Relaxed crystal structures

Cr9FeB6 (I4/m), relaxed in r2SCAN:
{"group": "I4/m", "cell": {"a": 5.4, "c": 9.994}, "sites": [["Cr", "2a", 0, 0, 0], ["Cr", "16i", 0.1719, 0.3262, 0.1464], ["Fe", "2b", 0, 0, 0.5], ["B", "4e", 0, 0, 0.248], ["B", "8h", 0.1199, 0.6154, 0]]}

Ta2Cr3B4 (P21/c), relaxed in r2SCAN:
{"group": "P2_1/c", "cell": {"a": 5.763, "b": 5.775, "c": 5.622, "beta": 108.16}, "sites": [["Ta", "4e", 0.3047, 0.1715, 0.4241], ["Cr", "2a", 0, 0, 0], ["Cr", "4e", 0.2489, 0.6798, 0.2512], ["B", "4e", 0.0006, 0.1145, 0.6167], ["B", "4e", 0.4261, 0.5351, 0.6231]]}

Ta2Cr3B4 (C2/m), relaxed in r2SCAN:
{"group": "C2/m", "cell": {"a": 8.43, "b": 3.105, "c": 7.414, "beta": 109.6}, "sites": [["Ta", "4i", 0.2479, 0, 0.3262], ["Cr", "4i", 0.8877, 0, 0.0998], ["Cr", "2c", 0, 0, 0.5], ["B", "4i", 0.5917, 0, 0.103], ["B", "4i", 0.5327, 0, 0.3131]]}

Cr9CoB6 (I4/m), relaxed in r2SCAN:
{"group": "I4/m", "cell": {"a": 5.395, "c": 10.052}, "sites": [["Cr", "2a", 0, 0, 0], ["Cr", "16i", 0.1708, 0.3254, 0.1469], ["Co", "2b", 0, 0, 0.5], ["B", "4e", 0, 0, 0.2471], ["B", "8h", 0.1205, 0.6151, 0]]}
